Relaxed structures from a DFT study of Os on Ag's site at the top of the slip by 1/6[11-2] on (111) in Ag (Fm-3m)

They can include metastable forms and reference structures, such as a clean host or a free molecule. Learned potentials proposed many of the starting structures, and made any amorphous part.

A guest at one site (Ag107Os, net moment 1 μB), relaxed in r2SCAN with the slip held:
108
Lattice="8.7081 -5.0276 0 0 10.0552 0 0.7547 0.4357 21.4072" pbc="T T T"
Ag 5.803 -1.675 1.147
Ag 8.707 -1.675 1.15
Ag 1.451 0.838 1.148
Ag 7.257 0.838 1.145
Ag 1.451 5.863 1.147
Ag 4.355 5.866 1.145
Ag 2.902 8.378 1.15
Ag 4.354 0.839 1.151
Ag 2.903 3.351 1.151
Ag 5.808 3.353 1.15
Ag 8.708 3.353 1.151
Ag 7.257 5.865 1.151
Ag 8.708 -3.351 3.524
Ag 4.345 -0.834 3.532
Ag 7.254 -0.837 3.518
Ag 2.904 1.676 3.526
Ag 5.808 1.676 3.518
Ag 8.707 1.676 3.518
Ag 1.451 4.18 3.532
Ag 4.356 4.192 3.518
Ag 7.266 4.195 3.536
Ag 2.902 6.701 3.518
Ag 5.805 6.703 3.518
Ag 1.452 9.217 3.524
Ag 7.243 -2.507 5.88
Ag 2.885 0.01 5.912
Ag 5.799 0.006 5.894
Ag 8.705 -0.005 5.89
Ag 1.451 2.494 5.912
Ag 4.367 2.522 5.883
Ag 7.264 2.517 5.896
Ag 2.904 5.019 5.894
Ag 5.812 5.032 5.896
Ag 8.729 5.04 5.917
Ag 1.451 7.526 5.88
Ag 4.348 7.541 5.89
Ag 8.72 -1.702 8.246
Os 1.463 0.845 8.249
Ag 2.887 8.403 8.246
Ag 5.805 -1.679 8.257
Ag 4.312 0.831 8.261
Ag 7.252 0.842 8.256
Ag 2.876 3.319 8.261
Ag 5.799 3.348 8.261
Ag 8.735 3.389 8.262
Ag 1.448 5.867 8.257
Ag 4.355 5.86 8.256
Ag 7.303 5.871 8.262
Ag 2.193 -0.39 10.649
Ag 0.759 2.094 10.649
Ag 6.56 -2.915 10.694
Ag 5.111 -0.404 10.694
Ag 8.015 -0.402 10.682
Ag 3.655 2.11 10.689
Ag 6.563 2.111 10.695
Ag 2.205 4.629 10.694
Ag 5.109 4.628 10.695
Ag 8.011 4.625 10.698
Ag 0.756 7.138 10.694
Ag 3.659 7.143 10.682
Ag 8.023 -2.079 13.05
Ag 2.211 7.987 13.05
Ag 5.111 -2.082 13.06
Ag 0.759 0.438 13.053
Ag 3.655 0.431 13.055
Ag 6.558 0.433 13.061
Ag 2.201 2.949 13.055
Ag 5.102 2.946 13.057
Ag 8.011 2.95 13.067
Ag 0.753 5.467 13.06
Ag 3.654 5.463 13.061
Ag 6.56 5.463 13.067
Ag 8.014 -3.754 15.43
Ag 3.658 -1.242 15.433
Ag 6.561 -1.242 15.431
Ag 2.209 1.275 15.432
Ag 5.109 1.273 15.431
Ag 8.011 1.272 15.435
Ag 0.754 3.789 15.433
Ag 3.657 3.788 15.431
Ag 6.557 3.786 15.434
Ag 2.205 6.303 15.431
Ag 5.107 6.301 15.435
Ag 0.755 8.817 15.43
Ag 6.561 -2.915 17.805
Ag 2.206 -0.402 17.805
Ag 5.107 -0.402 17.806
Ag 8.01 -0.404 17.809
Ag 0.755 2.112 17.805
Ag 3.659 2.113 17.807
Ag 6.56 2.112 17.808
Ag 2.206 4.624 17.806
Ag 5.109 4.626 17.808
Ag 8.011 4.625 17.804
Ag 0.756 7.14 17.805
Ag 3.655 7.139 17.809
Ag 5.109 -2.077 20.179
Ag 8.013 -2.08 20.183
Ag 0.753 0.435 20.18
Ag 3.657 0.435 20.183
Ag 6.559 0.436 20.182
Ag 2.206 2.95 20.183
Ag 5.109 2.95 20.183
Ag 8.013 2.95 20.182
Ag 0.756 5.463 20.179
Ag 3.657 5.462 20.182
Ag 6.561 5.464 20.182
Ag 2.205 7.979 20.183

A guest at one site (Ag107Os, net moment 0.8 μB), relaxed in r2SCAN with the slip held:
108
Lattice="8.7081 -5.0276 0 0 10.0552 0 0.7547 0.4357 21.4072" pbc="T T T"
Ag 5.805 -1.679 1.147
Ag 8.707 -1.675 1.147
Ag 8.711 3.352 1.147
Ag 1.449 5.867 1.147
Ag 7.258 5.868 1.147
Ag 2.903 8.378 1.147
Ag 1.46 0.843 1.165
Ag 4.355 0.838 1.157
Ag 7.248 0.843 1.163
Ag 2.903 3.352 1.157
Ag 5.805 3.352 1.156
Ag 4.354 5.855 1.163
Ag 8.713 -3.345 3.524
Ag 4.354 -0.855 3.51
Ag 7.249 -0.836 3.522
Ag 2.921 1.687 3.548
Ag 5.786 1.687 3.548
Ag 8.702 1.683 3.523
Ag 1.437 4.198 3.51
Ag 4.354 4.167 3.548
Ag 7.272 4.199 3.51
Ag 2.9 6.696 3.522
Ag 5.808 6.695 3.523
Ag 1.46 9.219 3.524
Ag 7.257 -2.513 5.885
Ag 2.92 0.032 5.886
Ag 5.788 0.032 5.883
Ag 8.709 -0.001 5.884
Ag 1.488 2.513 5.886
Os 4.352 2.513 5.88
Ag 7.22 2.514 5.884
Ag 2.921 4.996 5.883
Ag 5.787 4.995 5.884
Ag 8.708 5.028 5.886
Ag 1.452 7.542 5.885
Ag 4.354 7.543 5.884
Ag 5.809 -1.669 8.245
Ag 4.357 0.863 8.219
Ag 2.926 3.342 8.219
Ag 5.783 3.339 8.219
Ag 8.699 3.344 8.248
Ag 1.459 5.865 8.245
Ag 7.245 5.862 8.248
Ag 8.718 -1.682 8.25
Ag 1.434 0.828 8.265
Ag 7.272 0.828 8.259
Ag 4.353 5.884 8.259
Ag 2.902 8.391 8.25
Ag 6.555 -2.915 10.687
Ag 2.207 -0.404 10.698
Ag 5.104 -0.393 10.674
Ag 8.009 -0.406 10.69
Ag 0.753 2.114 10.698
Ag 3.656 2.111 10.682
Ag 6.563 2.12 10.681
Ag 2.212 4.617 10.674
Ag 5.118 4.624 10.681
Ag 8.014 4.627 10.683
Ag 0.753 7.134 10.687
Ag 3.653 7.139 10.69
Ag 5.107 -2.077 13.061
Ag 8.008 -2.078 13.066
Ag 0.752 0.434 13.064
Ag 3.659 0.438 13.06
Ag 6.56 0.436 13.056
Ag 2.208 2.95 13.06
Ag 8.014 2.949 13.062
Ag 5.11 2.951 13.059
Ag 0.755 5.462 13.061
Ag 3.658 5.463 13.056
Ag 6.561 5.465 13.062
Ag 2.205 7.974 13.066
Ag 8.012 -3.753 15.44
Ag 3.659 -1.239 15.434
Ag 6.558 -1.239 15.437
Ag 2.206 1.273 15.433
Ag 5.11 1.273 15.434
Ag 8.009 1.274 15.435
Ag 0.756 3.788 15.434
Ag 3.658 3.789 15.434
Ag 6.562 3.788 15.435
Ag 2.206 6.299 15.437
Ag 5.108 6.299 15.435
Ag 0.755 8.815 15.44
Ag 6.559 -2.917 17.812
Ag 2.208 -0.401 17.811
Ag 5.108 -0.4 17.813
Ag 8.011 -0.401 17.808
Ag 0.757 2.113 17.811
Ag 3.655 2.11 17.808
Ag 6.56 2.112 17.813
Ag 2.207 4.624 17.813
Ag 5.109 4.625 17.813
Ag 8.011 4.625 17.813
Ag 0.754 7.139 17.812
Ag 3.658 7.138 17.808
Ag 5.108 -2.081 20.184
Ag 8.012 -2.077 20.182
Ag 0.757 0.437 20.186
Ag 3.658 0.437 20.189
Ag 6.56 0.435 20.187
Ag 2.207 2.949 20.189
Ag 5.108 2.949 20.186
Ag 8.011 2.95 20.189
Ag 0.752 5.464 20.184
Ag 3.657 5.464 20.187
Ag 6.56 5.463 20.189
Ag 2.207 7.978 20.182

A guest at one site (Ag107Os, net moment 0.8 μB), relaxed in r2SCAN with the slip held:
108
Lattice="8.7081 -5.0276 0 0 10.0552 0 0.7547 0.4357 21.4072" pbc="T T T"
Ag 8.694 -1.667 1.14
Ag 5.82 3.36 1.139
Ag 2.903 8.362 1.14
Ag 5.797 -1.674 1.152
Ag 1.471 0.849 1.179
Ag 4.334 0.849 1.179
Ag 7.25 0.844 1.152
Ag 2.903 3.329 1.179
Ag 8.717 3.353 1.153
Ag 1.449 5.858 1.152
Ag 4.356 5.857 1.152
Ag 7.262 5.872 1.153
Ag 8.744 -3.353 3.514
Ag 4.336 -0.806 3.514
Ag 7.257 -0.838 3.514
Os 2.903 1.676 3.513
Ag 5.769 1.676 3.514
Ag 8.708 1.675 3.514
Ag 1.47 4.158 3.514
Ag 4.336 4.158 3.514
Ag 7.257 4.19 3.514
Ag 2.903 6.704 3.514
Ag 5.805 6.704 3.514
Ag 1.469 9.249 3.514
Ag 2.902 0.023 5.848
Ag 1.471 2.502 5.848
Ag 4.334 2.502 5.849
Ag 7.264 -2.52 5.876
Ag 5.82 -0.009 5.888
Ag 8.716 -0.002 5.876
Ag 7.251 2.507 5.875
Ag 2.902 5.045 5.888
Ag 5.797 5.026 5.875
Ag 8.693 5.019 5.89
Ag 4.357 7.549 5.876
Ag 1.449 7.551 5.876
Ag 8.719 -1.68 8.234
Ag 1.451 0.838 8.242
Ag 4.353 0.837 8.243
Ag 5.794 3.345 8.233
Ag 2.902 3.351 8.243
Ag 2.905 8.391 8.234
Ag 5.809 -1.677 8.253
Ag 7.257 0.837 8.25
Ag 8.706 3.35 8.255
Ag 1.452 5.869 8.253
Ag 4.354 5.867 8.25
Ag 7.255 5.865 8.255
Ag 6.557 -2.917 10.694
Ag 2.206 -0.401 10.685
Ag 5.11 -0.401 10.69
Ag 8.011 -0.405 10.687
Ag 0.755 2.111 10.685
Ag 3.659 2.112 10.687
Ag 6.563 2.114 10.686
Ag 2.208 4.626 10.69
Ag 5.112 4.626 10.686
Ag 8.01 4.624 10.694
Ag 0.752 7.137 10.694
Ag 3.655 7.14 10.687
Ag 5.106 -2.078 13.067
Ag 8.013 -2.078 13.062
Ag 0.754 0.436 13.061
Ag 3.658 0.435 13.063
Ag 6.558 0.437 13.064
Ag 8.012 2.949 13.069
Ag 2.206 2.95 13.063
Ag 5.11 2.951 13.063
Ag 0.754 5.461 13.067
Ag 3.658 5.461 13.064
Ag 6.56 5.464 13.069
Ag 2.207 7.978 13.062
Ag 8.014 -3.753 15.44
Ag 3.657 -1.238 15.441
Ag 6.56 -1.239 15.437
Ag 2.204 1.272 15.437
Ag 5.109 1.274 15.442
Ag 8.01 1.273 15.441
Ag 0.756 3.786 15.441
Ag 3.658 3.787 15.442
Ag 6.559 3.787 15.442
Ag 2.207 6.301 15.437
Ag 5.108 6.3 15.441
Ag 0.757 8.817 15.44
Ag 6.561 -2.915 17.811
Ag 2.206 -0.401 17.818
Ag 5.109 -0.403 17.817
Ag 8.009 -0.401 17.814
Ag 0.756 2.111 17.818
Ag 3.657 2.111 17.815
Ag 6.559 2.112 17.818
Ag 2.205 4.626 17.817
Ag 5.109 4.625 17.818
Ag 8.013 4.627 17.815
Ag 0.756 7.14 17.811
Ag 3.657 7.137 17.814
Ag 5.108 -2.081 20.184
Ag 8.01 -2.077 20.184
Ag 0.764 0.441 20.201
Ag 3.658 0.436 20.194
Ag 6.551 0.441 20.2
Ag 5.108 2.949 20.193
Ag 8.014 2.95 20.183
Ag 2.206 2.95 20.194
Ag 0.752 5.464 20.184
Ag 3.657 5.453 20.2
Ag 6.562 5.465 20.183
Ag 2.206 7.976 20.184

A guest at one site (Ag107Os, net moment 0.8 μB), relaxed in r2SCAN with the slip held:
108
Lattice="8.7081 -5.0276 0 0 10.0552 0 0.7547 0.4357 21.4072" pbc="T T T"
Ag 5.806 -1.676 1.143
Ag 8.726 -1.707 1.143
Os 1.451 0.838 1.143
Ag 4.318 0.838 1.144
Ag 7.257 0.837 1.143
Ag 2.885 3.32 1.144
Ag 5.805 3.352 1.143
Ag 8.726 3.384 1.143
Ag 1.451 5.866 1.143
Ag 4.354 5.866 1.143
Ag 7.293 5.865 1.143
Ag 2.884 8.411 1.143
Ag 8.728 -3.363 3.478
Ag 4.369 -0.847 3.518
Ag 7.265 -0.84 3.506
Ag 2.883 1.665 3.479
Ag 5.8 1.669 3.505
Ag 8.706 1.685 3.505
Ag 1.451 4.207 3.518
Ag 4.346 4.188 3.505
Ag 7.242 4.181 3.519
Ag 2.905 6.711 3.506
Ag 5.812 6.697 3.505
Ag 1.451 9.24 3.478
Ag 7.266 -2.519 5.864
Ag 2.903 -0.001 5.87
Ag 5.806 0 5.881
Ag 8.708 0.003 5.88
Ag 1.451 2.514 5.87
Ag 4.345 2.509 5.863
Ag 7.255 2.512 5.881
Ag 2.903 5.029 5.881
Ag 5.803 5.027 5.881
Ag 8.709 5.028 5.871
Ag 4.357 7.54 5.88
Ag 1.452 7.552 5.864
Ag 8.708 -1.675 8.248
Ag 1.452 0.838 8.248
Ag 4.353 0.838 8.247
Ag 2.902 3.351 8.247
Ag 8.709 3.352 8.247
Ag 7.258 5.866 8.247
Ag 2.903 8.379 8.248
Ag 5.808 -1.676 8.251
Ag 7.256 0.838 8.254
Ag 5.803 3.35 8.251
Ag 1.452 5.868 8.251
Ag 4.354 5.865 8.254
Ag 6.561 -2.915 10.692
Ag 2.206 -0.403 10.691
Ag 5.106 -0.401 10.693
Ag 8.011 -0.404 10.695
Ag 0.754 2.112 10.691
Ag 3.66 2.113 10.692
Ag 6.561 2.112 10.696
Ag 2.206 4.622 10.693
Ag 5.11 4.626 10.696
Ag 8.011 4.625 10.689
Ag 0.756 7.14 10.692
Ag 3.655 7.14 10.695
Ag 5.108 -2.077 13.066
Ag 8.013 -2.08 13.071
Ag 0.752 0.434 13.067
Ag 3.657 0.436 13.071
Ag 6.559 0.436 13.069
Ag 2.207 2.949 13.071
Ag 5.108 2.949 13.071
Ag 8.013 2.951 13.069
Ag 0.755 5.462 13.066
Ag 3.657 5.462 13.069
Ag 6.562 5.464 13.069
Ag 2.205 7.979 13.071
Ag 8.013 -3.754 15.447
Ag 3.657 -1.241 15.446
Ag 6.558 -1.239 15.442
Ag 2.205 1.273 15.444
Ag 5.108 1.274 15.447
Ag 8.012 1.274 15.44
Ag 0.754 3.788 15.446
Ag 3.657 3.787 15.447
Ag 6.562 3.789 15.444
Ag 2.206 6.299 15.442
Ag 5.109 6.302 15.44
Ag 0.755 8.816 15.447
Ag 6.559 -2.915 17.813
Ag 2.207 -0.402 17.823
Ag 5.099 -0.397 17.829
Ag 8.009 -0.401 17.813
Ag 0.755 2.112 17.823
Ag 3.657 2.111 17.822
Ag 6.562 2.112 17.813
Ag 2.206 4.615 17.829
Ag 5.11 4.627 17.813
Ag 8.02 4.631 17.831
Ag 0.755 7.138 17.813
Ag 3.657 7.137 17.813
Ag 5.101 -2.076 20.188
Ag 7.997 -2.069 20.176
Ag 0.774 0.447 20.215
Ag 3.638 0.447 20.216
Ag 6.553 0.442 20.189
Ag 2.206 2.927 20.216
Ag 5.124 2.958 20.175
Ag 8.02 2.951 20.189
Ag 0.752 5.456 20.188
Ag 3.66 5.454 20.189
Ag 6.565 5.47 20.189
Ag 2.207 7.96 20.176

A guest at one site (Ag107Os, net moment 0.8 μB), relaxed in r2SCAN with the slip held:
108
Lattice="8.7081 -5.0276 0 0 10.0552 0 0.7547 0.4357 21.4072" pbc="T T T"
Ag 5.813 -1.678 1.134
Ag 8.708 -1.659 1.146
Ag 1.432 0.827 1.107
Ag 4.349 0.831 1.134
Ag 7.254 0.847 1.134
Ag 5.79 3.343 1.148
Ag 2.894 3.35 1.134
Ag 8.708 3.375 1.107
Ag 1.454 5.873 1.134
Ag 4.361 5.859 1.134
Ag 7.277 5.854 1.107
Ag 2.917 8.37 1.146
Ag 8.707 -3.352 3.5
Ag 4.355 -0.839 3.51
Ag 7.257 -0.835 3.51
Ag 2.894 1.671 3.492
Ag 5.804 1.674 3.51
Ag 8.708 1.687 3.494
Ag 1.451 4.191 3.51
Ag 4.352 4.189 3.51
Ag 7.257 4.19 3.5
Ag 2.905 6.702 3.51
Ag 5.815 6.698 3.494
Ag 1.451 9.217 3.5
Ag 7.257 -2.513 5.877
Ag 2.902 0 5.875
Ag 5.804 -0.001 5.882
Ag 8.708 0.003 5.88
Ag 1.451 2.513 5.875
Ag 4.352 2.513 5.879
Ag 7.257 2.515 5.876
Ag 2.902 5.027 5.882
Ag 5.806 5.027 5.876
Ag 8.709 5.028 5.878
Ag 1.452 7.541 5.877
Ag 4.357 7.54 5.88
Ag 5.806 -1.677 8.257
Ag 8.709 -1.678 8.252
Ag 1.454 0.839 8.256
Ag 4.352 0.838 8.255
Ag 7.257 0.839 8.253
Ag 2.902 3.35 8.255
Ag 5.806 3.352 8.253
Ag 8.708 3.352 8.252
Ag 1.451 5.866 8.257
Ag 4.355 5.865 8.253
Ag 7.257 5.866 8.252
Ag 2.901 8.381 8.252
Ag 6.561 -2.918 10.7
Ag 2.206 -0.402 10.7
Ag 5.108 -0.402 10.699
Ag 8.012 -0.403 10.694
Ag 0.755 2.112 10.7
Ag 3.657 2.111 10.699
Ag 6.561 2.113 10.697
Ag 2.206 4.625 10.699
Ag 5.111 4.626 10.697
Ag 8.009 4.624 10.696
Ag 0.754 7.141 10.7
Ag 3.657 7.14 10.694
Ag 5.106 -2.077 13.072
Ag 8.011 -2.078 13.075
Ag 0.754 0.435 13.074
Ag 3.657 0.436 13.076
Ag 6.561 0.436 13.069
Ag 2.206 2.949 13.076
Ag 5.111 2.951 13.073
Ag 8.011 2.95 13.077
Ag 0.754 5.461 13.072
Ag 3.658 5.464 13.069
Ag 6.561 5.463 13.077
Ag 2.206 7.976 13.075
Ag 6.558 -1.239 15.442
Ag 5.111 1.274 15.441
Ag 8.012 1.272 15.442
Ag 3.659 3.789 15.441
Ag 2.206 6.299 15.442
Ag 5.108 6.302 15.442
Ag 8.012 -3.753 15.452
Ag 3.648 -1.235 15.458
Ag 2.206 1.274 15.451
Ag 0.754 3.777 15.458
Ag 6.569 3.793 15.46
Ag 0.755 8.815 15.452
Ag 6.546 -2.907 17.805
Ag 2.186 -0.391 17.845
Ag 5.102 -0.396 17.818
Ag 8.009 -0.41 17.817
Ag 0.755 2.088 17.845
Ag 3.672 2.12 17.804
Ag 6.569 2.113 17.818
Ag 2.208 4.616 17.818
Ag 5.114 4.632 17.818
Ag 8.031 4.637 17.844
Ag 0.755 7.122 17.805
Ag 3.649 7.141 17.817
Ag 5.109 -2.078 20.18
Ag 8.03 -2.11 20.18
Os 0.755 0.436 20.18
Ag 3.621 0.436 20.18
Ag 6.561 0.435 20.18
Ag 2.188 2.918 20.18
Ag 5.109 2.95 20.18
Ag 8.029 2.981 20.179
Ag 0.755 5.463 20.18
Ag 3.657 5.464 20.18
Ag 6.596 5.463 20.179
Ag 2.188 8.009 20.18
